Relaxed surfaces of UThPt3Au (P-4m2)

Miller indices refer to the conventional cell with roughly a = 4.1 Å, c = 14.8 Å. A slab's termination, or an adsorbate's site, needn't be the most stable one. Unless it was free, the lattice is the bulk crystal's, which may come from another functional.

A (001) slab (4 Au, 12 Pt, 4 Th and 4 U atoms), relaxed in RPBE:
24
Lattice="5.8751 0 0 0 5.8826 0 0 0 27.8446" pbc="T T F"
Th 4.406 1.471 7.875
Th 1.469 4.412 7.875
Pt 1.469 1.471 8.164
Pt 4.406 4.412 8.164
Pt 2.938 0 10.242
Pt 0 2.941 10.242
Au 0 0 10.252
Au 2.938 2.941 10.252
Pt 1.469 1.471 12.322
Pt 4.406 4.412 12.322
U 4.406 1.471 12.64
U 1.469 4.412 12.64
U 1.469 1.471 15.205
U 4.406 4.412 15.205
Pt 4.406 1.471 15.522
Pt 1.469 4.412 15.522
Au 0 0 17.593
Pt 2.938 0 17.603
Pt 0 2.941 17.603
Au 2.938 2.941 17.593
Pt 4.406 1.471 19.681
Pt 1.469 4.412 19.681
Th 1.469 1.471 19.97
Th 4.406 4.412 19.97

A (001) slab with H added as an adsorbate (4 Au, 1 H, 12 Pt, 4 Th and 4 U atoms), relaxed in RPBE with the first 16 atoms held:
25
Lattice="5.8751 0 0 0 5.8826 0 0 0 27.8446" pbc="T T F"
Th 4.406 1.471 6.625
Th 1.469 4.412 6.625
Pt 1.469 1.471 6.914
Pt 4.406 4.412 6.914
Au 0 0 9.002
Pt 2.938 0 8.992
Pt 0 2.941 8.992
Au 2.938 2.941 9.002
Pt 1.469 1.471 11.072
Pt 4.406 4.412 11.072
U 4.406 1.471 11.39
U 1.469 4.412 11.39
U 1.469 1.471 13.955
U 4.406 4.412 13.955
Pt 4.406 1.471 14.272
Pt 1.469 4.412 14.272
Au 5.871 0.004 16.36
Pt 0.003 2.945 16.417
Au 2.939 2.939 16.359
Pt 2.933 5.88 16.416
Pt 4.401 1.474 18.5
Pt 1.461 4.415 18.463
Th 1.464 1.473 18.7
Th 4.402 4.415 18.698
H 1.492 4.417 20.085

A (001) slab with CO added as an adsorbate (4 Au, 1 C, 1 O, 12 Pt, 4 Th and 4 U atoms), relaxed in RPBE with the first 16 atoms held:
26
Lattice="5.8751 0 0 0 5.8826 0 0 0 27.8446" pbc="T T F"
Th 4.406 1.471 6.625
Th 1.469 4.412 6.625
Pt 1.469 1.471 6.914
Pt 4.406 4.412 6.914
Au 0 0 9.002
Pt 2.938 0 8.992
Pt 0 2.941 8.992
Au 2.938 2.941 9.002
Pt 1.469 1.471 11.072
Pt 4.406 4.412 11.072
U 4.406 1.471 11.39
U 1.469 4.412 11.39
U 1.469 1.471 13.955
U 4.406 4.412 13.955
Pt 4.406 1.471 14.272
Pt 1.469 4.412 14.272
Au 0.004 0.001 16.33
Au 2.938 2.939 16.33
Pt 5.872 2.945 16.299
Pt 2.942 5.879 16.358
Pt 4.404 1.474 18.365
Pt 1.465 4.414 18.364
Th 1.448 1.493 18.816
Th 4.392 4.429 18.802
C 0.114 2.849 20.495
O 5.265 3.573 21.143

A (001) slab with CO added as an adsorbate (4 Au, 1 C, 1 O, 12 Pt, 4 Th and 4 U atoms), relaxed in RPBE with the first 16 atoms held:
26
Lattice="5.8751 0 0 0 5.8826 0 0 0 27.8446" pbc="T T F"
Th 4.406 1.471 6.625
Th 1.469 4.412 6.625
Pt 1.469 1.471 6.914
Pt 4.406 4.412 6.914
Au 0 0 9.002
Pt 2.938 0 8.992
Pt 0 2.941 8.992
Au 2.938 2.941 9.002
Pt 1.469 1.471 11.072
Pt 4.406 4.412 11.072
U 4.406 1.471 11.39
U 1.469 4.412 11.39
U 1.469 1.471 13.955
U 4.406 4.412 13.955
Pt 4.406 1.471 14.272
Pt 1.469 4.412 14.272
Pt 2.931 0.005 16.318
Pt 0.001 2.947 16.304
Au 0.001 5.875 16.338
Au 2.94 2.948 16.35
Pt 4.395 1.469 18.327
Pt 1.47 4.408 18.392
Th 1.456 1.487 18.814
Th 4.372 4.412 18.85
C 5.285 0.837 20.158
O 4.697 5.826 20.836

A (001) slab with CO added as an adsorbate (4 Au, 1 C, 1 O, 12 Pt, 4 Th and 4 U atoms), relaxed in RPBE with the first 16 atoms held:
26
Lattice="5.8751 0 0 0 5.8826 0 0 0 27.8446" pbc="T T F"
Th 4.406 1.471 6.625
Th 1.469 4.412 6.625
Pt 1.469 1.471 6.914
Pt 4.406 4.412 6.914
Au 0 0 9.002
Pt 2.938 0 8.992
Pt 0 2.941 8.992
Au 2.938 2.941 9.002
Pt 1.469 1.471 11.072
Pt 4.406 4.412 11.072
U 4.406 1.471 11.39
U 1.469 4.412 11.39
U 1.469 1.471 13.955
U 4.406 4.412 13.955
Pt 4.406 1.471 14.272
Pt 1.469 4.412 14.272
Pt 2.927 0.011 16.348
Pt 0.008 2.933 16.336
Au 2.947 2.954 16.338
Au 5.863 5.873 16.337
Pt 4.406 1.457 18.407
Pt 1.482 4.413 18.406
Th 1.473 1.467 18.704
Th 4.436 4.382 18.809
C 5.51 3.3 20.964
O 0.117 2.815 21.907
